Relaxed structures from a DFT study of randomly placed C atoms on N sites in ZrN (Fm-3m); 2.9 per 100 lattice sites, or 6% of the N sites

They can include metastable forms, forms that only their symmetry keeps from distorting, and reference structures, such as a clean host or a free molecule. Many lattices were held, and may come from another functional. Learned potentials proposed many of the starting structures, and made any amorphous part.

A periodic cell (6 C, 98 N and 104 Zr atoms), relaxed in PBEsol with the lattice free:
208
Lattice="6.8423 -9.1261 6.8507 -11.3876 -6.826 0.0085 4.5702 -6.837 -11.4166" pbc="T T T"
N -4.533 -15.95 -9.121
Zr -4.536 -13.673 -9.125
N -2.258 -13.675 -9.134
Zr 0.018 -13.672 -9.133
N -4.551 -11.395 -9.125
Zr -2.263 -11.39 -9.119
N 0.024 -11.392 -9.13
Zr 2.301 -11.394 -9.129
N -2.258 -9.101 -9.128
Zr 0.02 -9.111 -9.13
N 2.294 -9.115 -9.129
Zr 4.573 -9.118 -9.132
Zr 2.29 -6.837 -9.138
N 4.572 -6.839 -9.137
N 0.013 -18.239 -6.859
N -2.265 -15.963 -6.852
N 2.304 -15.944 -6.863
N 0.027 -13.674 -6.854
Zr 2.302 -13.668 -6.853
N 4.575 -13.679 -6.851
N -6.818 -11.386 -6.855
N 2.289 -6.843 -6.858
Zr 4.563 -6.837 -6.858
Zr -2.262 -18.239 -6.832
Zr -4.543 -15.953 -6.838
Zr 0.018 -15.958 -6.834
N -4.547 -13.678 -6.845
Zr -2.26 -13.664 -6.842
Zr 6.854 -13.681 -6.839
Zr -4.528 -11.398 -6.835
C -2.262 -11.393 -6.846
Zr 0.008 -11.386 -6.845
N 2.303 -11.398 -6.847
Zr 4.582 -11.399 -6.846
N 6.859 -11.403 -6.844
N -4.555 -9.114 -6.835
Zr -2.268 -9.122 -6.838
N 0.018 -9.101 -6.849
Zr 2.299 -9.123 -6.846
N 4.572 -9.116 -6.849
Zr 0.015 -6.827 -6.845
Zr 2.288 -4.555 -6.842
N 0.017 -20.531 -4.557
Zr 2.301 -20.51 -4.565
N -2.276 -18.24 -4.557
Zr 0.025 -18.23 -4.559
C 2.305 -18.238 -4.558
Zr 4.574 -18.233 -4.567
N 6.866 -18.24 -4.559
Zr -2.256 -15.957 -4.558
Zr 2.295 -15.958 -4.566
N 4.594 -15.951 -4.559
Zr 6.87 -15.962 -4.563
N 9.144 -15.963 -4.564
N -4.551 -15.944 -4.556
C 0.015 -15.948 -4.56
Zr -4.542 -13.669 -4.567
Zr 0.019 -13.678 -4.57
N 2.302 -13.66 -4.574
Zr 4.577 -13.673 -4.571
N 6.853 -13.682 -4.562
Zr 9.128 -13.687 -4.567
Zr -6.835 -11.387 -4.567
Zr -2.255 -11.388 -4.57
N 0.029 -11.386 -4.553
Zr 2.299 -11.391 -4.571
N 4.563 -11.397 -4.562
Zr 6.835 -11.399 -4.564
N -6.816 -9.1 -4.556
Zr -4.54 -9.118 -4.553
N -2.265 -9.102 -4.553
Zr 0.011 -9.109 -4.566
N 2.283 -9.121 -4.561
Zr 4.559 -9.124 -4.571
N -4.553 -6.84 -4.553
Zr -2.277 -6.825 -4.566
N 0.001 -6.837 -4.562
Zr 2.287 -6.829 -4.573
N 4.573 -6.847 -4.576
Zr 0.018 -4.556 -4.567
C 2.286 -4.557 -4.565
N -2.266 -13.675 -4.549
N -4.541 -11.394 -4.549
Zr 0.016 -20.517 -2.282
Zr -2.266 -18.23 -2.28
N 0.014 -18.24 -2.259
Zr 2.3 -18.239 -2.288
N -2.268 -15.95 -2.268
Zr 0.018 -15.955 -2.287
N 2.304 -15.958 -2.271
Zr 4.58 -15.952 -2.278
N 6.854 -15.96 -2.279
Zr -4.548 -15.947 -2.275
N -4.538 -13.669 -2.286
Zr -2.263 -13.672 -2.27
N 0.009 -13.668 -2.28
Zr 2.292 -13.672 -2.271
N 4.58 -13.681 -2.285
Zr 6.859 -13.68 -2.287
N 9.133 -13.683 -2.286
N -6.816 -11.379 -2.277
Zr -4.538 -11.391 -2.271
N -2.264 -11.394 -2.275
Zr 0.011 -11.388 -2.272
N 2.289 -11.388 -2.29
Zr 4.571 -11.405 -2.279
N 6.847 -11.4 -2.279
N -9.106 -9.102 -2.267
Zr -6.828 -9.102 -2.277
N -4.55 -9.112 -2.282
Zr -2.269 -9.113 -2.272
N 0.011 -9.113 -2.282
Zr 2.288 -9.115 -2.28
N 4.564 -9.125 -2.289
N -6.829 -6.826 -2.274
Zr -4.55 -6.831 -2.272
N -2.274 -6.832 -2.282
Zr -0.001 -6.836 -2.28
N 2.277 -6.842 -2.282
Zr 4.565 -6.839 -2.274
Zr -2.279 -4.555 -2.275
N -0.003 -4.557 -2.275
Zr 2.284 -4.559 -2.291
Zr 0.004 -2.278 -2.283
N -2.259 -18.219 -0.001
Zr 0.015 -18.239 0.02
N -4.539 -15.956 0.006
N 0.01 -15.964 0.015
N 4.58 -15.958 0.001
Zr -2.263 -15.944 0.014
Zr 2.294 -15.946 0.015
Zr -4.559 -13.67 0.007
N -2.266 -13.67 0.005
Zr 0.027 -13.676 0.011
C 2.294 -13.678 0.003
Zr 4.558 -13.679 0.006
N 6.846 -13.681 -0.007
Zr -6.826 -11.395 0.014
N -4.543 -11.383 0.003
Zr -2.269 -11.396 0.005
N 0.006 -11.387 0.003
Zr 2.291 -11.407 0.004
N 4.577 -11.398 0.004
Zr 6.852 -11.408 0.004
Zr -9.104 -9.112 0.015
N -6.83 -9.101 0.007
Zr -4.55 -9.106 -0.003
N -2.272 -9.117 0.002
Zr 0.005 -9.106 0.002
N 2.278 -9.112 0.001
Zr 4.563 -9.109 0.002
N -9.107 -6.839 0.007
Zr -6.832 -6.827 0
N -4.561 -6.827 0.006
Zr -2.283 -6.833 0.004
N -0.001 -6.834 0.002
Zr 2.292 -6.83 0.008
C 4.557 -6.839 -0.001
N -6.825 -4.551 -0.001
Zr -4.547 -4.552 0.009
N -2.275 -4.556 0.005
Zr -0.001 -4.56 0.007
N 2.275 -4.554 0.01
Zr -2.267 -2.279 0.002
N 0.012 -2.29 0
Zr 0.002 -0.017 0
Zr -2.263 -18.236 2.291
Zr -4.543 -15.945 2.29
N -2.266 -15.939 2.294
Zr 0.013 -15.948 2.299
N -4.54 -13.667 2.301
Zr -2.269 -13.663 2.281
N -0.001 -13.671 2.294
Zr 2.282 -13.675 2.28
N 4.567 -13.678 2.296
N -6.826 -11.383 2.306
Zr -4.547 -11.391 2.276
N -2.27 -11.389 2.285
Zr 0.01 -11.393 2.28
N 2.287 -11.39 2.297
Zr 4.562 -11.409 2.283
N 6.837 -11.395 2.285
Zr -6.828 -9.111 2.285
N -4.551 -9.114 2.282
Zr -2.273 -9.116 2.274
N 0.007 -9.118 2.289
Zr 2.286 -9.115 2.283
N 4.565 -9.132 2.292
N -2.277 -6.837 2.286
Zr -0.001 -6.842 2.285
N 2.277 -6.84 2.294
Zr 4.565 -6.842 2.276
N 0.006 -4.562 2.288
Zr 2.282 -4.562 2.292
N -4.544 -15.953 4.573
Zr -2.265 -15.953 4.574
Zr -4.547 -13.678 4.584
N -2.268 -13.677 4.561
Zr 0.01 -13.675 4.572
N 2.287 -13.676 4.58
Zr -2.271 -11.396 4.581
N 0.017 -11.396 4.562
Zr 2.295 -11.398 4.579
N 4.569 -11.404 4.565
Zr 0.015 -9.118 4.573
N 2.288 -9.123 4.566
Zr 4.564 -9.125 4.575
N 4.565 -6.848 4.572

A periodic cell (6 C, 98 N and 104 Zr atoms), relaxed in PBEsol with the lattice free:
208
Lattice="-11.3922 0.0001 -6.8174 -4.5804 9.1277 9.1289 4.5802 9.1275 -9.1288" pbc="T T T"
N -6.82 9.115 -13.669
Zr -4.523 9.132 -13.665
Zr -4.541 6.846 -11.38
N -6.82 6.857 -11.392
N -9.103 9.118 -11.373
Zr -6.827 9.137 -11.394
N -4.548 9.125 -11.381
Zr -2.258 9.135 -11.4
N 0.028 9.126 -11.39
N -6.814 11.413 -11.391
Zr -4.535 11.407 -11.396
Zr -9.1 4.573 -9.103
C -6.826 4.563 -9.106
Zr -6.825 6.833 -9.106
Zr -2.259 6.844 -9.102
N -9.114 6.855 -9.104
N -4.538 6.855 -9.106
Zr -9.108 9.125 -9.095
N -6.828 9.132 -9.115
Zr -4.545 9.135 -9.104
N -2.265 9.123 -9.101
Zr 0.017 9.128 -9.114
N 2.296 9.119 -9.136
N -9.113 11.4 -9.098
Zr -6.827 11.414 -9.097
N -4.544 11.414 -9.116
Zr -2.264 11.409 -9.105
Zr -9.107 13.701 -9.103
N -6.819 13.693 -9.127
Zr -9.105 2.287 -6.823
N -6.828 2.282 -6.826
N -9.117 4.562 -6.815
Zr -6.83 4.559 -6.834
N -4.543 4.56 -6.821
Zr -2.263 4.563 -6.824
Zr -9.111 6.84 -6.824
N -6.83 6.843 -6.816
Zr -4.551 6.839 -6.83
N -2.27 6.85 -6.832
Zr 0.015 6.837 -6.839
N 2.294 6.837 -6.845
N -9.118 9.12 -6.82
Zr -6.83 9.137 -6.825
N -4.545 9.121 -6.827
Zr -2.269 9.132 -6.823
N 0.002 9.119 -6.839
Zr 2.286 9.135 -6.846
Zr -9.104 11.404 -6.816
C -6.835 11.406 -6.829
Zr -4.563 11.409 -6.829
N -2.269 11.41 -6.832
Zr 0.028 11.409 -6.839
C 2.298 11.411 -6.848
N -9.126 13.691 -6.82
Zr -6.831 13.684 -6.82
N -4.538 13.7 -6.836
Zr -2.261 13.69 -6.832
Zr -9.11 15.981 -6.831
N -6.822 15.984 -6.836
N -4.542 2.29 -4.553
N -2.276 4.56 -4.553
Zr 0.003 4.565 -4.558
Zr -2.274 6.845 -4.556
N 0.01 6.847 -4.558
Zr 2.29 6.838 -4.565
Zr -4.554 9.122 -4.551
N -2.273 9.13 -4.55
Zr 0.01 9.13 -4.561
Zr -2.268 11.41 -4.558
N 0.008 11.412 -4.551
Zr 2.29 11.403 -4.578
N -11.408 13.692 -4.55
Zr -4.562 13.688 -4.551
N -2.261 13.693 -4.555
Zr 0.019 13.691 -4.561
N -4.541 15.971 -4.553
Zr -11.408 2.281 -4.549
N -9.111 2.291 -4.547
Zr -6.827 2.282 -4.54
N -11.389 4.57 -4.548
Zr -9.108 4.57 -4.535
N -6.831 4.571 -4.536
Zr -4.553 4.571 -4.543
N -9.114 6.843 -4.542
Zr -6.834 6.839 -4.54
N -4.557 6.846 -4.55
Zr -11.397 6.853 -4.547
N -11.397 9.134 -4.542
Zr -9.117 9.119 -4.541
N -6.835 9.109 -4.537
Zr -11.407 11.412 -4.546
N -9.129 11.403 -4.531
Zr -6.835 11.406 -4.549
N -4.543 11.402 -4.542
Zr -9.108 13.689 -4.54
C -6.837 13.69 -4.538
Zr -11.408 15.966 -4.54
N -9.133 15.973 -4.53
Zr -6.835 15.975 -4.542
N -6.836 2.291 -2.253
Zr -4.556 2.279 -2.276
N -2.278 2.28 -2.287
Zr -0.001 2.288 -2.286
N -13.675 4.564 -2.256
Zr -11.4 4.562 -2.276
N -9.121 4.562 -2.261
Zr -6.839 4.567 -2.255
N -4.562 4.561 -2.268
Zr -2.283 4.563 -2.284
N -0.005 4.565 -2.28
N -11.395 6.841 -2.267
Zr -9.114 6.847 -2.26
N -6.835 6.845 -2.267
Zr -4.557 6.846 -2.267
N -2.28 6.844 -2.28
Zr -0.003 6.845 -2.278
N -13.674 9.139 -2.264
Zr -11.4 9.122 -2.268
N -9.121 9.131 -2.264
Zr -6.839 9.122 -2.256
N -4.56 9.129 -2.273
Zr -2.276 9.13 -2.276
N 0.008 9.125 -2.283
N -11.4 11.401 -2.269
Zr -9.121 11.41 -2.253
Zr -4.558 11.41 -2.264
N -2.279 11.412 -2.283
Zr 0 11.404 -2.272
Zr -11.405 13.692 -2.25
N -9.12 13.693 -2.261
Zr -6.835 13.684 -2.269
N -4.555 13.692 -2.266
Zr -2.278 13.69 -2.278
N 0.001 13.683 -2.285
Zr -4.567 15.974 -2.271
N -2.29 15.974 -2.277
Zr 0.013 15.974 -2.281
Zr -13.683 6.853 -2.248
N -6.84 11.401 -2.246
N -6.847 15.971 -2.248
Zr -0.005 0.001 0
N -4.568 2.282 0.002
Zr -2.283 2.279 0.008
N 0.008 2.281 -0.013
Zr -9.119 4.565 0.012
N -6.841 4.562 0.022
Zr -4.562 4.563 0.008
N -2.283 4.572 -0.006
Zr -0.006 4.563 -0.003
C -13.684 6.844 0.026
Zr -11.414 6.843 0.013
N -9.117 6.842 0.021
Zr -6.835 6.846 0.016
N -4.554 6.843 0.01
N 0.001 6.845 -0.003
Zr -2.281 6.853 -0.008
Zr -13.685 9.116 0.019
N -11.397 9.125 0.012
Zr -9.12 9.118 0.011
N -6.843 9.132 0.018
Zr -4.562 9.124 0.007
N -2.284 9.13 0.003
Zr -0.006 9.128 -0.003
N -13.695 11.413 0.03
Zr -11.406 11.424 0.016
N -9.118 11.4 0.022
Zr -6.839 11.411 0.029
N -4.569 11.409 0.01
Zr -2.291 11.411 0
N -0.009 11.413 0
Zr -9.132 13.693 0.022
N -6.834 13.692 0.027
Zr -4.556 13.693 0.013
N -2.281 13.689 0.001
Zr -0.011 13.692 -0.009
N -4.567 15.975 0.008
Zr -2.291 15.967 0.003
N -0.005 15.973 0.005
N -4.568 4.571 2.288
Zr -2.287 4.555 2.28
N -6.845 6.841 2.297
Zr -9.124 6.854 2.298
Zr -4.564 6.854 2.284
N -2.284 6.855 2.268
N -13.697 9.138 2.307
Zr -11.411 9.136 2.313
N -9.124 9.129 2.291
Zr -6.84 9.125 2.296
N -4.561 9.13 2.29
Zr -2.285 9.134 2.279
Zr -9.13 11.409 2.298
N -6.849 11.409 2.295
Zr -4.564 11.41 2.289
N -2.287 11.409 2.286
N -4.571 13.689 2.292
Zr -2.296 13.684 2.278
Zr -6.846 6.846 4.573
N -4.573 6.843 4.56
C -11.414 9.134 4.582
Zr -9.141 9.129 4.581
N -6.841 9.126 4.572
Zr -4.561 9.125 4.571
Zr -6.846 11.409 4.566
N -4.568 11.408 4.568
Zr -2.291 11.417 4.568
N -2.299 13.691 4.556
Zr -6.857 9.127 6.844
N -4.578 9.138 6.851

A periodic cell (6 C, 98 N and 104 Zr atoms), relaxed in PBEsol with the lattice free:
208
Lattice="0.0005 -9.1181 9.117 -4.5736 9.1442 9.1429 -13.6593 -2.2703 -2.2707" pbc="T T T"
Zr -13.659 -2.273 -2.262
Zr -13.65 -4.547 0.007
N -13.663 -2.265 0.017
Zr -11.384 -2.27 0.008
N -9.103 -2.275 0.006
Zr -13.655 0.017 0.021
Zr -9.107 0.003 0.007
N -6.827 -0.005 0.005
Zr -4.553 -0.001 -0.002
N -2.278 0.007 0.015
Zr -13.655 -6.821 2.299
N -9.1 -4.554 2.283
N -13.653 -4.535 2.286
Zr -11.372 -4.549 2.289
Zr -13.65 -2.258 2.296
N -11.385 -2.268 2.291
Zr -9.117 -2.272 2.287
N -6.839 -2.28 2.269
Zr -4.553 -2.28 2.291
N -2.267 -2.268 2.285
N -13.658 0.019 2.3
Zr -11.377 0.016 2.293
N -9.101 0.01 2.289
Zr -6.833 -0.005 2.286
N -4.555 0.008 2.269
Zr -2.277 0.007 2.294
Zr -13.659 2.298 2.309
N -11.386 2.3 2.298
Zr -9.118 2.287 2.293
N -6.844 2.27 2.291
Zr -4.56 2.291 2.299
Zr -13.659 -9.099 4.567
C -13.661 -6.825 4.571
Zr -11.392 -6.827 4.569
N -9.097 -6.832 4.565
Zr -13.657 -4.55 4.573
Zr -9.109 -4.551 4.56
N -6.837 -4.565 4.552
Zr -4.56 -4.553 4.561
N -2.278 -4.553 4.555
N -11.377 -4.538 4.571
N -13.675 -2.251 4.575
Zr -11.403 -2.259 4.572
N -9.122 -2.271 4.568
Zr -6.824 -2.277 4.552
C -4.556 -2.278 4.564
Zr -2.291 -2.269 4.566
N -15.938 0.024 4.589
Zr -13.661 0.031 4.577
N -11.395 0.017 4.575
Zr -9.127 0.015 4.571
N -6.855 0.005 4.562
Zr -4.559 0.009 4.569
N -2.264 0.013 4.573
Zr -15.95 2.305 4.585
N -13.68 2.307 4.586
Zr -11.407 2.297 4.576
N -9.123 2.296 4.573
Zr -6.827 2.284 4.574
C -4.562 2.297 4.57
Zr -2.295 2.296 4.568
N -15.957 4.586 4.584
Zr -13.674 4.584 4.583
N -11.392 4.581 4.579
Zr -9.122 4.571 4.584
N -6.852 4.563 4.596
Zr -4.569 4.57 4.579
Zr -11.382 -9.109 6.848
N -9.109 -9.11 6.842
Zr -13.655 -6.824 6.845
Zr -9.1 -6.828 6.846
N -6.828 -6.839 6.835
Zr -4.561 -6.838 6.831
N -2.288 -6.836 6.846
N -4.559 -4.562 6.842
N -9.124 -4.546 6.841
Zr -6.846 -4.549 6.849
Zr -2.264 -4.545 6.847
Zr -9.118 -2.266 6.844
N -6.848 -2.259 6.835
Zr -4.569 -2.276 6.832
Zr -6.84 0.018 6.838
Zr -2.283 0.016 6.849
Zr -4.565 2.3 6.846
N -13.661 -9.111 6.859
N -11.372 -6.826 6.858
N -13.668 -4.534 6.863
Zr -11.396 -4.544 6.854
Zr -13.669 -2.252 6.857
N -11.39 -2.263 6.855
N -2.286 -2.261 6.856
Zr -15.953 0.025 6.871
N -13.676 0.026 6.857
Zr -11.395 0.019 6.858
N -9.114 0.014 6.852
N -4.563 0.008 6.867
N -15.951 2.308 6.864
Zr -13.673 2.302 6.862
N -11.4 2.302 6.858
Zr -9.127 2.296 6.855
N -6.851 2.295 6.86
Zr -15.955 4.591 6.869
N -13.678 4.585 6.864
Zr -11.4 4.584 6.863
N -9.12 4.581 6.855
Zr -6.843 4.574 6.873
N -4.569 4.584 6.858
Zr -13.678 6.869 6.866
N -11.397 6.862 6.86
N -6.847 6.852 6.878
Zr -4.571 6.857 6.866
N -11.381 -9.103 9.129
N -13.665 -6.819 9.144
Zr -11.397 -6.822 9.138
N -9.117 -6.834 9.129
Zr -6.831 -6.827 9.121
N -4.546 -6.837 9.113
Zr -2.273 -6.831 9.124
C -6.836 -4.55 9.124
N -2.282 -4.551 9.135
Zr -13.667 -4.539 9.144
N -11.393 -4.541 9.134
Zr -9.103 -4.544 9.132
Zr -4.575 -4.548 9.125
Zr -15.935 -2.253 9.142
N -13.672 -2.258 9.14
Zr -11.41 -2.26 9.137
N -9.131 -2.255 9.125
Zr -6.837 -2.268 9.137
N -4.544 -2.258 9.133
Zr -2.274 -2.269 9.136
N -15.956 0.03 9.148
Zr -13.674 0.027 9.141
N -11.391 0.02 9.141
Zr -9.117 0.025 9.127
N -6.841 0.037 9.112
Zr -4.568 0.023 9.137
N -2.295 0.012 9.131
Zr -15.954 2.312 9.14
N -13.678 2.308 9.145
Zr -11.397 2.303 9.141
N -9.117 2.302 9.139
Zr -6.842 2.312 9.139
N -4.569 2.298 9.145
Zr -13.68 4.588 9.145
N -11.401 4.581 9.138
Zr -9.125 4.582 9.133
N -6.846 4.589 9.147
Zr -4.568 4.582 9.137
Zr -11.4 6.859 9.138
N -9.124 6.867 9.135
N -4.574 6.862 9.141
N -15.953 4.592 9.152
Zr -6.848 6.867 9.153
N -15.943 -6.804 11.419
N -2.275 -6.828 11.399
Zr -15.937 -4.526 11.419
N -13.673 -4.536 11.421
Zr -11.406 -4.538 11.413
N -9.13 -4.549 11.422
Zr -6.839 -4.544 11.406
N -4.543 -4.542 11.409
Zr -2.269 -4.546 11.413
Zr -13.673 -2.252 11.422
N -11.397 -2.258 11.417
Zr -9.107 -2.26 11.416
C -6.841 -2.262 11.415
Zr -4.576 -2.26 11.422
N -2.286 -2.266 11.411
N -15.95 -2.248 11.427
Zr -15.945 0.03 11.426
N -13.677 0.028 11.426
Zr -11.411 0.022 11.417
N -9.136 0.026 11.41
Zr -6.842 0.02 11.419
N -4.551 0.029 11.412
N -15.948 2.313 11.421
Zr -13.671 2.31 11.426
N -11.396 2.304 11.422
Zr -9.124 2.303 11.421
N -6.845 2.324 11.416
Zr -4.57 2.309 11.424
Zr -11.404 4.588 11.414
N -9.122 4.578 11.418
Zr -6.846 4.6 11.417
N -4.573 4.586 11.417
Zr -15.947 -2.254 13.708
Zr -11.413 -2.255 13.699
N -9.135 -2.273 13.698
Zr -6.841 -2.253 13.693
N -4.55 -2.257 13.707
N -13.681 -2.249 13.701
N -15.953 0.027 13.708
Zr -13.681 0.03 13.706
N -11.407 0.026 13.7
Zr -9.113 0.015 13.702
C -6.847 0.027 13.703
Zr -4.579 0.025 13.697
Zr -11.398 2.302 13.698
N -9.128 2.301 13.698
Zr -6.85 2.299 13.703
N -4.564 2.311 13.697
Zr -9.123 -2.256 15.973
N -15.957 -2.245 15.985
Zr -11.41 0.02 15.983
N -9.131 0.027 15.985
Zr -6.845 0.02 15.98
N -4.563 0.016 15.986
